Relaxed structures from a DFT study of N on S's site in free-standing monolayer GaS

They can include metastable forms and reference structures, such as a clean host or a free molecule. Learned potentials proposed many of the starting structures, and made any amorphous part.

A slab (Ga72NS71, charge +1), relaxed in HSE06:
144
Lattice="21.5908 0 0 -10.7954 18.6982 0 0 0 21" pbc="T T F"
S 0 2.078 8.228
S 3.62 2.073 8.214
S 7.204 2.078 8.21
S 10.796 2.081 8.226
S 14.388 2.078 8.211
S 17.971 2.073 8.215
S -1.806 5.214 8.212
S 1.806 5.215 8.212
S 5.41 5.2 8.191
S 9 5.195 8.227
S 12.592 5.195 8.227
S 16.181 5.2 8.193
S -3.602 8.316 8.209
S 0 8.331 8.175
S 3.603 8.316 8.207
S 7.201 8.312 8.225
S 10.796 8.31 8.228
S 14.391 8.312 8.227
S -5.4 11.425 8.224
S -1.801 11.43 8.214
S 1.801 11.43 8.213
S 5.401 11.426 8.222
S 8.997 11.424 8.226
S 12.595 11.423 8.227
S -7.194 14.537 8.211
S -3.597 14.541 8.216
S 0 14.544 8.215
S 3.597 14.541 8.214
S 7.194 14.538 8.21
S 10.796 14.53 8.193
S -8.981 17.644 8.217
S -5.38 17.649 8.179
S 5.38 17.65 8.178
S 8.981 17.644 8.216
S -1.796 17.66 8.216
S 1.796 17.66 8.216
Ga 1.826 3.132 9.202
Ga 19.765 3.132 9.205
Ga 10.795 18.669 9.203
Ga 10.796 0.001 9.286
Ga 5.428 3.137 9.27
Ga 9 3.119 9.29
Ga 12.592 3.119 9.291
Ga 16.164 3.137 9.271
Ga 3.632 6.249 9.267
Ga 7.203 6.236 9.285
Ga 10.796 6.236 9.296
Ga 14.388 6.236 9.287
Ga 17.96 6.248 9.269
Ga -0.001 6.281 9.251
Ga 8.999 9.348 9.295
Ga 12.592 9.348 9.296
Ga -1.799 9.355 9.271
Ga 1.799 9.355 9.269
Ga 5.401 9.351 9.286
Ga 16.19 9.351 9.289
Ga -3.599 12.465 9.285
Ga 0 12.468 9.281
Ga 3.599 12.465 9.283
Ga 7.197 12.462 9.288
Ga 10.796 12.459 9.286
Ga 14.394 12.462 9.29
Ga 8.999 15.546 9.27
Ga 12.592 15.545 9.271
Ga -5.392 15.579 9.274
Ga -1.797 15.581 9.283
Ga 1.798 15.581 9.282
Ga 5.393 15.58 9.273
Ga -7.155 18.675 9.254
Ga -3.593 18.695 9.274
Ga 3.594 18.695 9.274
Ga 7.155 18.675 9.255
Ga 7.193 0 11.738
Ga 10.796 0.002 11.747
Ga 14.398 0 11.738
Ga -0.001 0.21 11.747
Ga -1.618 3.012 11.744
Ga 1.617 3.012 11.743
Ga 5.38 3.134 11.724
Ga 16.212 3.134 11.726
Ga 3.605 6.209 11.722
Ga 17.987 6.208 11.724
Ga -0.001 6.264 11.703
Ga -1.797 9.345 11.735
Ga 1.797 9.345 11.733
Ga 5.394 9.341 11.75
Ga -3.6 12.465 11.746
Ga 0 12.465 11.743
Ga 3.6 12.465 11.744
Ga -5.4 15.585 11.738
Ga -1.8 15.582 11.745
Ga 1.8 15.582 11.744
Ga 5.4 15.586 11.737
Ga 9.02 15.588 11.725
Ga 12.571 15.588 11.726
Ga -7.17 18.683 11.707
Ga 7.169 18.684 11.707
Ga 8.987 3.117 11.753
Ga 12.604 3.117 11.754
Ga 7.194 6.231 11.75
Ga 10.796 6.233 11.758
Ga 14.398 6.231 11.752
Ga -5.393 9.341 11.752
Ga 8.997 9.349 11.757
Ga 12.594 9.349 11.758
Ga -7.201 12.473 11.753
Ga 7.202 12.473 11.751
Ga 10.796 12.469 11.752
N 0 2.078 12.12
S 3.516 2.076 12.714
S 18.075 2.076 12.716
S -1.756 5.124 12.714
S 1.757 5.124 12.711
S -9.036 17.731 12.714
S 9.035 17.731 12.714
S 7.162 2.078 12.801
S 10.795 2.079 12.813
S 14.429 2.078 12.802
S 5.383 5.186 12.816
S 8.99 5.192 12.818
S 12.601 5.192 12.819
S 16.208 5.186 12.818
S -3.58 8.28 12.8
S 0 8.301 12.808
S 3.581 8.28 12.798
S 7.191 8.306 12.816
S 10.795 8.311 12.825
S 14.399 8.306 12.818
S -5.398 11.426 12.812
S -1.799 11.418 12.805
S 1.8 11.418 12.803
S 5.398 11.426 12.809
S 8.997 11.433 12.817
S 12.594 11.433 12.818
S -3.606 14.546 12.806
S 0 14.543 12.81
S 3.606 14.546 12.805
S -7.214 14.573 12.802
S 7.214 14.573 12.8
S 10.795 14.559 12.818
S -5.406 17.664 12.812
S -1.806 17.664 12.807
S 1.806 17.664 12.807
S 5.406 17.664 12.812

A slab (Ga72NS71, charge -1), relaxed in r2SCAN+rVV10:
144
Lattice="21.4627 0 0 -10.7314 18.5873 0 0 0 21" pbc="T T F"
S 0.001 2.066 8.162
S 3.578 2.062 8.203
S 7.153 2.068 8.247
S 14.31 2.068 8.246
S 17.885 2.062 8.203
S -1.785 5.166 8.204
S 1.786 5.166 8.205
S 5.363 5.162 8.245
S 16.101 5.162 8.244
S -3.577 8.259 8.247
S 0 8.268 8.23
S 3.578 8.259 8.249
S -1.789 11.361 8.242
S 1.79 11.361 8.243
S -7.156 14.457 8.246
S -3.576 14.455 8.241
S 0 14.457 8.244
S 3.577 14.455 8.242
S 7.157 14.457 8.247
S 10.732 14.461 8.244
S -8.939 17.556 8.204
S -5.36 17.552 8.229
S -1.786 17.555 8.241
S 1.787 17.555 8.241
S 5.361 17.552 8.228
S 8.939 17.556 8.202
S 10.732 2.068 8.252
S 8.942 5.164 8.256
S 12.521 5.164 8.256
S 7.154 8.26 8.257
S 10.731 8.261 8.262
S 14.309 8.26 8.256
S -5.368 11.358 8.252
S 5.368 11.358 8.253
S 8.944 11.359 8.256
S 12.519 11.359 8.256
Ga -0.001 0.023 9.314
Ga 3.566 0.008 9.294
Ga 7.148 -0.002 9.312
Ga 10.732 -0.001 9.318
Ga 14.316 -0.001 9.311
Ga 17.898 0.007 9.293
Ga -1.768 3.087 9.314
Ga 1.769 3.087 9.315
Ga 5.336 3.085 9.31
Ga 8.936 3.094 9.325
Ga 12.527 3.095 9.325
Ga 16.127 3.085 9.309
Ga -3.55 6.177 9.31
Ga 0 6.182 9.295
Ga 3.551 6.177 9.311
Ga 7.142 6.189 9.326
Ga 10.732 6.192 9.331
Ga 14.322 6.189 9.325
Ga -5.358 9.29 9.326
Ga -1.783 9.289 9.313
Ga 1.784 9.289 9.314
Ga 5.359 9.29 9.327
Ga 8.94 9.296 9.332
Ga 12.523 9.296 9.331
Ga -7.154 12.4 9.325
Ga -3.576 12.392 9.319
Ga 0 12.389 9.316
Ga 3.576 12.392 9.319
Ga 7.155 12.4 9.326
Ga 10.732 12.406 9.325
Ga -8.946 15.522 9.309
Ga -5.368 15.496 9.311
Ga -1.79 15.491 9.315
Ga 1.791 15.491 9.315
Ga 5.368 15.497 9.312
Ga 8.947 15.523 9.309
Ga 3.555 0.014 11.737
Ga 7.141 0.001 11.748
Ga 14.322 0.001 11.748
Ga 17.909 0.013 11.737
Ga 5.292 3.081 11.748
Ga 16.172 3.081 11.747
Ga -3.525 6.14 11.748
Ga 3.526 6.14 11.749
Ga 0 6.17 11.739
Ga -1.782 9.282 11.75
Ga -5.373 15.501 11.748
Ga 5.373 15.501 11.749
Ga -8.965 15.562 11.747
Ga 8.966 15.563 11.748
Ga 10.732 0 11.755
Ga 0 0.272 11.757
Ga -1.552 2.962 11.757
Ga 1.554 2.962 11.758
Ga 8.926 3.093 11.762
Ga 12.538 3.093 11.761
Ga 7.134 6.184 11.762
Ga 10.732 6.191 11.768
Ga 14.33 6.184 11.761
Ga -5.352 9.282 11.762
Ga 1.783 9.282 11.751
Ga 5.352 9.282 11.763
Ga 8.938 9.297 11.769
Ga 12.525 9.297 11.768
Ga -7.158 12.41 11.762
Ga -3.576 12.392 11.755
Ga 0 12.388 11.754
Ga 3.577 12.392 11.756
Ga 7.158 12.41 11.762
Ga 10.732 12.415 11.761
Ga -1.792 15.492 11.753
Ga 1.793 15.492 11.753
N 0.001 2.065 12.362
S 3.5 2.061 12.804
S 7.122 2.066 12.815
S 10.732 2.065 12.827
S 14.342 2.066 12.815
S 17.964 2.061 12.802
S -1.746 5.098 12.803
S 1.746 5.098 12.804
S 5.343 5.15 12.823
S 16.12 5.15 12.822
S 8.935 5.16 12.835
S 12.529 5.16 12.835
S -3.561 8.232 12.816
S 3.562 8.233 12.817
S 0 8.251 12.819
S 7.148 8.256 12.836
S 10.732 8.261 12.838
S 14.316 8.256 12.835
S -5.365 11.359 12.828
S -1.789 11.355 12.825
S 1.789 11.355 12.826
S 5.366 11.36 12.829
S 8.945 11.368 12.835
S 12.519 11.368 12.835
S -7.171 14.485 12.816
S -3.581 14.459 12.824
S 0 14.457 12.824
S 3.582 14.46 12.825
S 7.172 14.485 12.815
S 10.732 14.484 12.821
S -8.977 17.624 12.802
S -5.375 17.56 12.817
S -1.792 17.558 12.824
S 1.793 17.558 12.824
S 5.375 17.561 12.816
S 8.978 17.625 12.803

A slab (Ga72NS71, charge -2, net moment 1 μB), relaxed in r2SCAN+rVV10:
144
Lattice="21.4627 0 0 -10.7314 18.5873 0 0 0 21" pbc="T T F"
S 0 2.066 8.16
S 3.577 2.063 8.202
S 7.154 2.068 8.244
S 10.729 2.07 8.248
S 14.312 2.068 8.241
S 17.884 2.061 8.203
S -1.786 5.167 8.207
S 1.786 5.165 8.202
S 5.364 5.163 8.247
S 16.101 5.16 8.24
S -3.577 8.26 8.244
S 0.001 8.269 8.23
S 3.58 8.26 8.246
S -1.789 11.358 8.238
S 1.79 11.361 8.243
S 5.369 11.355 8.249
S -7.155 14.457 8.242
S -3.577 14.457 8.237
S 0.002 14.457 8.241
S 3.574 14.455 8.24
S 7.159 14.457 8.242
S 10.73 14.461 8.24
S -8.939 17.554 8.206
S -5.359 17.552 8.227
S -1.785 17.554 8.241
S 1.786 17.553 8.239
S 5.359 17.55 8.231
S 8.939 17.555 8.202
S 8.943 5.163 8.251
S 12.52 5.164 8.257
S 7.153 8.262 8.252
S 10.734 8.262 8.254
S 14.307 8.261 8.251
S -5.367 11.358 8.253
S 8.943 11.358 8.257
S 12.519 11.357 8.25
Ga -0.002 0.023 9.314
Ga 3.571 0.009 9.295
Ga 7.148 0.002 9.313
Ga 10.738 0.005 9.32
Ga 14.307 0.004 9.313
Ga 17.897 0.006 9.294
Ga -1.769 3.085 9.314
Ga 1.769 3.087 9.314
Ga 5.338 3.081 9.31
Ga 8.937 3.095 9.323
Ga 12.527 3.087 9.326
Ga 16.125 3.085 9.307
Ga -3.558 6.182 9.31
Ga 0.006 6.186 9.296
Ga 3.549 6.18 9.311
Ga 7.153 6.195 9.327
Ga 10.724 6.199 9.331
Ga 14.324 6.192 9.324
Ga -5.36 9.284 9.326
Ga -1.784 9.29 9.311
Ga 1.788 9.287 9.316
Ga 5.36 9.29 9.325
Ga 8.943 9.286 9.332
Ga 12.522 9.295 9.326
Ga -7.16 12.4 9.324
Ga -3.567 12.397 9.32
Ga -0.006 12.394 9.319
Ga 3.585 12.393 9.322
Ga 7.149 12.403 9.326
Ga 10.737 12.406 9.324
Ga -8.945 15.512 9.309
Ga -5.367 15.495 9.309
Ga -1.789 15.483 9.317
Ga 1.79 15.49 9.314
Ga 5.369 15.486 9.313
Ga 8.945 15.52 9.306
Ga 3.561 0.016 11.735
Ga 7.141 0.004 11.746
Ga 14.313 0.007 11.745
Ga 17.906 0.011 11.735
Ga 5.294 3.077 11.745
Ga 16.17 3.081 11.748
Ga -3.531 6.145 11.746
Ga 3.523 6.144 11.747
Ga 0.006 6.174 11.737
Ga 1.786 9.281 11.749
Ga -5.372 15.5 11.748
Ga 5.374 15.49 11.746
Ga -8.964 15.555 11.745
Ga 8.965 15.561 11.747
Ga 10.738 0.006 11.751
Ga -0.002 0.274 11.756
Ga -1.552 2.96 11.756
Ga 1.553 2.962 11.76
Ga 8.927 3.094 11.763
Ga 12.538 3.084 11.758
Ga 7.145 6.19 11.758
Ga 10.725 6.197 11.763
Ga 14.333 6.188 11.757
Ga -5.354 9.276 11.758
Ga -1.783 9.283 11.751
Ga 5.354 9.282 11.764
Ga 8.942 9.287 11.763
Ga 12.524 9.296 11.767
Ga -7.164 12.411 11.757
Ga -3.568 12.397 11.752
Ga -0.007 12.392 11.752
Ga 3.586 12.393 11.753
Ga 7.152 12.413 11.759
Ga 10.737 12.416 11.756
Ga -1.791 15.484 11.75
Ga 1.792 15.492 11.755
N 0.001 2.066 12.37
S 3.499 2.062 12.804
S 7.123 2.068 12.816
S 10.73 2.067 12.83
S 14.344 2.068 12.818
S 17.963 2.06 12.801
S -1.746 5.099 12.798
S 1.747 5.097 12.805
S 16.12 5.149 12.822
S 5.345 5.151 12.817
S 8.936 5.16 12.837
S 12.528 5.16 12.829
S -3.562 8.233 12.816
S 3.564 8.233 12.819
S 0 8.252 12.818
S 7.148 8.257 12.837
S 10.735 8.262 12.84
S 14.314 8.256 12.834
S -5.365 11.36 12.823
S -1.789 11.352 12.829
S 1.789 11.356 12.826
S 5.367 11.357 12.832
S 8.944 11.367 12.829
S 12.519 11.366 12.834
S -7.171 14.484 12.815
S -3.584 14.461 12.827
S 0.001 14.458 12.827
S 3.58 14.459 12.827
S 7.174 14.486 12.818
S 10.73 14.483 12.821
S -8.977 17.624 12.797
S -5.374 17.559 12.816
S -1.792 17.557 12.823
S 1.792 17.556 12.826
S 5.372 17.558 12.812
S 8.978 17.624 12.801

A slab (Ga72NS71, net moment 1 μB), relaxed in HSE06:
144
Lattice="21.5908 0 0 -10.7954 18.6982 0 0 0 21" pbc="T T F"
S 0 2.078 8.141
S 3.607 2.075 8.218
S 17.984 2.075 8.218
S -1.801 5.203 8.218
S 1.801 5.203 8.218
S 5.401 5.196 8.246
S 16.19 5.196 8.246
S 0 8.321 8.231
S 10.796 14.539 8.247
S -8.989 17.654 8.219
S -5.388 17.654 8.231
S 5.388 17.654 8.231
S 8.99 17.653 8.218
S 7.198 2.079 8.255
S 10.796 2.08 8.264
S 14.393 2.079 8.254
S 8.997 5.195 8.266
S 12.594 5.195 8.266
S -3.6 8.31 8.255
S 3.601 8.31 8.255
S 7.198 8.311 8.266
S 10.796 8.31 8.271
S 14.393 8.311 8.266
S -5.4 11.426 8.264
S -1.8 11.429 8.253
S 1.801 11.429 8.253
S 5.4 11.426 8.263
S 8.997 11.425 8.266
S 12.595 11.425 8.266
S -7.198 14.541 8.255
S -3.597 14.541 8.253
S 0 14.543 8.257
S 3.597 14.541 8.253
S 7.198 14.542 8.255
S -1.797 17.659 8.253
S 1.797 17.659 8.253
Ga 0 0.021 9.246
Ga -1.781 3.106 9.246
Ga 1.782 3.106 9.245
Ga 10.795 -0.001 9.323
Ga 5.39 3.116 9.308
Ga 8.994 3.116 9.328
Ga 12.597 3.116 9.328
Ga 16.201 3.116 9.308
Ga -3.594 6.226 9.308
Ga 0 6.24 9.286
Ga 3.595 6.226 9.308
Ga 7.194 6.231 9.326
Ga 10.796 6.232 9.334
Ga 14.397 6.231 9.326
Ga -5.396 9.347 9.328
Ga -1.796 9.349 9.313
Ga 1.797 9.349 9.313
Ga 5.396 9.348 9.328
Ga 8.996 9.35 9.334
Ga 12.596 9.35 9.334
Ga -7.197 12.468 9.328
Ga -3.598 12.466 9.323
Ga 0 12.465 9.32
Ga 3.598 12.466 9.323
Ga 7.198 12.468 9.328
Ga 10.796 12.469 9.326
Ga -9 15.589 9.308
Ga -5.396 15.584 9.313
Ga -1.8 15.582 9.32
Ga 1.8 15.582 9.32
Ga 5.396 15.584 9.313
Ga 9 15.589 9.308
Ga -7.191 18.695 9.286
Ga -3.6 18.696 9.313
Ga 3.6 18.696 9.312
Ga 7.191 18.694 9.285
Ga 3.592 0.004 11.746
Ga 17.999 0.003 11.745
Ga 0 0.191 11.734
Ga -1.633 3.021 11.733
Ga 1.634 3.021 11.733
Ga 0 6.226 11.746
Ga 7.187 0.001 11.775
Ga 10.796 0 11.784
Ga 14.404 0.001 11.774
Ga 5.35 3.114 11.768
Ga 8.983 3.114 11.79
Ga 12.608 3.114 11.79
Ga 16.242 3.114 11.768
Ga -3.572 6.192 11.768
Ga 3.572 6.192 11.768
Ga 7.186 6.227 11.788
Ga 10.796 6.23 11.795
Ga 14.405 6.227 11.788
Ga -5.389 9.339 11.79
Ga -1.795 9.34 11.774
Ga 1.795 9.34 11.775
Ga 5.389 9.339 11.79
Ga 8.994 9.351 11.796
Ga 12.597 9.351 11.795
Ga -7.201 12.478 11.79
Ga -3.599 12.465 11.784
Ga 0 12.462 11.782
Ga 3.599 12.465 11.784
Ga 7.202 12.478 11.79
Ga 10.796 12.478 11.788
Ga -9.018 15.625 11.768
Ga -5.403 15.59 11.775
Ga -1.802 15.584 11.782
Ga 1.802 15.584 11.782
Ga 5.403 15.59 11.774
Ga 9.019 15.625 11.768
N 0 2.078 12.182
S 3.512 2.078 12.791
S 7.162 2.079 12.835
S 10.796 2.078 12.849
S 14.429 2.079 12.835
S 18.08 2.078 12.79
S -1.756 5.118 12.791
S 1.756 5.118 12.791
S 5.378 5.183 12.843
S 16.213 5.183 12.843
S -3.582 8.279 12.835
S 0 8.291 12.836
S 3.582 8.279 12.835
S -5.398 11.426 12.849
S -1.799 11.419 12.845
S 1.8 11.419 12.845
S 5.398 11.426 12.849
S -3.605 14.547 12.845
S 0 14.543 12.845
S 3.606 14.547 12.845
S -7.215 14.573 12.836
S 7.216 14.573 12.835
S 10.796 14.566 12.844
S -9.04 17.735 12.791
S -5.414 17.669 12.836
S -1.806 17.664 12.845
S 1.806 17.664 12.845
S 5.414 17.669 12.836
S 9.04 17.734 12.791
S 8.989 5.191 12.855
S 12.602 5.191 12.855
S 7.191 8.305 12.855
S 10.796 8.31 12.859
S 14.4 8.305 12.855
S 8.998 11.435 12.856
S 12.593 11.434 12.856

A slab (Ga72NS71, net moment 1 μB), relaxed in HSE06:
144
Lattice="21.5908 0 0 -10.7954 18.6982 0 0 0 21" pbc="T T F"
S 0.005 2.075 8.142
S 3.611 2.072 8.215
S 17.989 2.073 8.231
S -1.797 5.199 8.231
S 1.804 5.2 8.217
S 5.404 5.194 8.246
S 16.193 5.194 8.246
S 0.003 8.32 8.23
S 10.799 14.538 8.246
S -8.985 17.651 8.215
S -5.385 17.652 8.231
S 5.392 17.652 8.23
S 8.993 17.653 8.218
S 7.201 2.078 8.255
S 10.799 2.079 8.263
S 14.397 2.078 8.255
S 9 5.193 8.265
S 12.597 5.193 8.266
S -3.597 8.308 8.255
S 3.603 8.308 8.256
S 7.201 8.309 8.265
S 10.799 8.309 8.269
S 14.396 8.309 8.266
S -5.397 11.424 8.263
S -1.797 11.426 8.254
S 1.804 11.427 8.252
S 5.403 11.424 8.263
S 9 11.424 8.265
S 12.597 11.424 8.265
S -7.195 14.54 8.255
S -3.594 14.539 8.252
S 0.003 14.541 8.255
S 3.601 14.539 8.252
S 7.201 14.541 8.256
S -1.793 17.658 8.252
S 1.801 17.658 8.254
Ga 0.006 0.016 9.246
Ga 1.789 3.104 9.246
Ga -1.771 3.1 9.252
Ga 5.392 3.114 9.307
Ga 8.997 3.114 9.327
Ga 12.6 3.113 9.328
Ga 16.201 3.117 9.31
Ga -3.595 6.225 9.31
Ga 0.008 6.241 9.289
Ga 3.597 6.222 9.308
Ga 7.197 6.229 9.325
Ga 10.798 6.23 9.333
Ga 14.4 6.229 9.327
Ga -5.392 9.346 9.328
Ga -1.793 9.346 9.313
Ga 1.799 9.348 9.313
Ga 5.399 9.346 9.327
Ga 8.999 9.348 9.332
Ga 12.598 9.348 9.333
Ga -7.195 12.466 9.327
Ga -3.595 12.464 9.322
Ga 0.004 12.463 9.319
Ga 3.601 12.464 9.322
Ga 7.201 12.467 9.327
Ga 10.799 12.468 9.325
Ga -8.996 15.588 9.307
Ga -5.393 15.582 9.312
Ga -1.796 15.58 9.319
Ga 1.803 15.58 9.319
Ga 5.399 15.583 9.313
Ga 9.004 15.589 9.308
Ga -7.188 18.693 9.285
Ga -3.596 18.694 9.312
Ga 0.003 18.696 9.322
Ga 3.605 18.695 9.313
Ga 7.193 18.688 9.289
Ga 3.594 0.003 11.745
Ga 0.005 0.186 11.733
Ga -1.628 3.018 11.74
Ga 1.641 3.019 11.733
Ga 0.006 6.227 11.748
Ga 7.205 18.696 11.748
Ga 7.19 -0.001 11.773
Ga 10.798 -0.001 11.783
Ga 14.408 -0.001 11.776
Ga 5.352 3.112 11.767
Ga 8.986 3.113 11.789
Ga 12.609 3.112 11.79
Ga 16.238 3.116 11.77
Ga -3.575 6.194 11.77
Ga 3.575 6.189 11.769
Ga 7.189 6.225 11.787
Ga 10.798 6.228 11.794
Ga 14.407 6.225 11.789
Ga -5.386 9.339 11.79
Ga -1.791 9.338 11.776
Ga 1.797 9.34 11.775
Ga 5.392 9.337 11.789
Ga 8.997 9.349 11.794
Ga 12.6 9.349 11.794
Ga -7.199 12.476 11.789
Ga -3.596 12.464 11.783
Ga 0.004 12.461 11.781
Ga 3.602 12.464 11.783
Ga 7.204 12.477 11.789
Ga 10.799 12.477 11.787
Ga -9.015 15.624 11.767
Ga -5.4 15.588 11.773
Ga -1.799 15.582 11.781
Ga 1.805 15.581 11.781
Ga 5.405 15.589 11.775
Ga 9.022 15.625 11.769
N 0.008 2.073 12.184
S 3.516 2.076 12.793
S 7.165 2.077 12.834
S 10.797 2.076 12.849
S 14.43 2.077 12.838
S 18.08 2.076 12.787
S -1.754 5.119 12.787
S 1.759 5.116 12.794
S 5.382 5.181 12.843
S 16.214 5.182 12.849
S -3.58 8.28 12.838
S 0.004 8.291 12.84
S 3.584 8.278 12.834
S -5.395 11.426 12.849
S -1.796 11.417 12.843
S 1.803 11.418 12.845
S 5.401 11.425 12.848
S -3.602 14.545 12.843
S 0.003 14.542 12.844
S 3.608 14.545 12.845
S -7.212 14.571 12.834
S 7.218 14.572 12.834
S 10.799 14.564 12.843
S -9.036 17.732 12.793
S -5.411 17.667 12.834
S -1.803 17.662 12.843
S 1.809 17.662 12.843
S 5.416 17.666 12.84
S 9.044 17.733 12.794
S 8.992 5.19 12.854
S 12.604 5.19 12.855
S 7.194 8.304 12.854
S 10.798 8.309 12.858
S 14.403 8.305 12.855
S 9.001 11.433 12.854
S 12.596 11.433 12.854

A slab (Ga72NS71, charge -1), relaxed in HSE06:
144
Lattice="21.5908 0 0 -10.7954 18.6982 0 0 0 21" pbc="T T F"
S 0 2.078 8.16
S 3.599 2.073 8.205
S 7.195 2.078 8.246
S 14.396 2.079 8.247
S 17.993 2.074 8.206
S -1.796 5.196 8.206
S 1.796 5.196 8.204
S 5.393 5.191 8.243
S 16.198 5.191 8.245
S -3.598 8.308 8.247
S 0 8.316 8.23
S 3.598 8.308 8.245
S -1.8 11.429 8.241
S 1.8 11.429 8.241
S 5.399 11.426 8.25
S -7.199 14.545 8.247
S -3.597 14.542 8.242
S 0 14.543 8.244
S 3.598 14.542 8.241
S 7.199 14.545 8.247
S 10.796 14.549 8.245
S -8.993 17.662 8.206
S -5.393 17.657 8.231
S -1.797 17.659 8.242
S 1.798 17.659 8.241
S 5.393 17.657 8.231
S 8.993 17.662 8.206
S 10.796 2.079 8.25
S 8.995 5.194 8.252
S 12.596 5.194 8.253
S 7.196 8.309 8.252
S 10.796 8.31 8.256
S 14.395 8.309 8.253
S -5.399 11.426 8.25
S 8.997 11.428 8.253
S 12.594 11.428 8.253
Ga 0 0.026 9.31
Ga 3.586 0.007 9.29
Ga 10.796 -0.002 9.309
Ga 18.005 0.007 9.289
Ga -1.777 3.104 9.31
Ga 1.778 3.104 9.309
Ga 5.368 3.102 9.301
Ga 8.989 3.112 9.314
Ga 12.602 3.112 9.315
Ga 16.224 3.102 9.302
Ga -3.571 6.214 9.302
Ga 0 6.218 9.289
Ga 3.571 6.214 9.3
Ga 7.184 6.225 9.312
Ga 10.796 6.229 9.317
Ga 14.407 6.225 9.314
Ga -5.39 9.345 9.315
Ga -1.794 9.344 9.304
Ga 1.794 9.344 9.303
Ga 5.39 9.345 9.313
Ga 8.993 9.351 9.317
Ga 12.598 9.351 9.318
Ga -7.196 12.474 9.315
Ga -3.597 12.466 9.309
Ga 0 12.463 9.307
Ga 3.597 12.466 9.309
Ga 7.197 12.474 9.314
Ga 10.796 12.481 9.314
Ga -8.999 15.616 9.303
Ga -5.399 15.589 9.304
Ga -1.801 15.583 9.308
Ga 1.801 15.583 9.307
Ga 5.4 15.589 9.304
Ga 8.999 15.616 9.302
Ga -3.605 18.696 9.304
Ga 3.606 18.696 9.304
Ga 3.576 0.014 11.757
Ga 7.184 0.001 11.765
Ga 10.796 -0.001 11.77
Ga 14.407 0.001 11.765
Ga 18.015 0.013 11.756
Ga 0 0.277 11.778
Ga -1.559 2.978 11.778
Ga 1.559 2.977 11.777
Ga 5.323 3.098 11.763
Ga 8.979 3.111 11.775
Ga 12.612 3.111 11.775
Ga 16.268 3.099 11.764
Ga -3.545 6.177 11.764
Ga 0 6.206 11.756
Ga 3.546 6.177 11.762
Ga 7.176 6.221 11.772
Ga 10.796 6.227 11.778
Ga 14.415 6.221 11.774
Ga -5.384 9.337 11.775
Ga -1.793 9.337 11.765
Ga 1.793 9.337 11.764
Ga 5.384 9.337 11.774
Ga 8.991 9.352 11.778
Ga 12.6 9.352 11.779
Ga -7.201 12.484 11.775
Ga -3.598 12.466 11.77
Ga 0 12.461 11.769
Ga 3.598 12.466 11.769
Ga 7.201 12.484 11.775
Ga 10.796 12.49 11.774
Ga -5.405 15.593 11.765
Ga -1.803 15.584 11.769
Ga 1.803 15.584 11.769
Ga 5.405 15.593 11.765
Ga -9.018 15.656 11.765
Ga 9.018 15.656 11.764
N 0 2.078 12.36
S 3.522 2.073 12.813
S 7.165 2.079 12.822
S 10.795 2.078 12.833
S 14.426 2.079 12.822
S 18.069 2.073 12.813
S -1.756 5.13 12.813
S 1.757 5.13 12.811
S 5.375 5.181 12.826
S 8.988 5.191 12.837
S 12.602 5.191 12.838
S 16.216 5.181 12.827
S -3.583 8.282 12.822
S 0 8.3 12.824
S 3.584 8.282 12.821
S 7.191 8.305 12.837
S 10.795 8.31 12.84
S 14.4 8.305 12.838
S -5.398 11.427 12.833
S -1.799 11.422 12.831
S 1.8 11.422 12.831
S 5.398 11.426 12.832
S 8.998 11.435 12.838
S 12.593 11.435 12.838
S -3.602 14.545 12.832
S 0 14.543 12.831
S 3.603 14.545 12.831
S -7.214 14.57 12.823
S 7.214 14.57 12.822
S 10.795 14.569 12.828
S -9.03 17.729 12.813
S -5.406 17.664 12.825
S -1.803 17.662 12.832
S 1.803 17.662 12.832
S 5.406 17.664 12.825
S 9.031 17.729 12.813
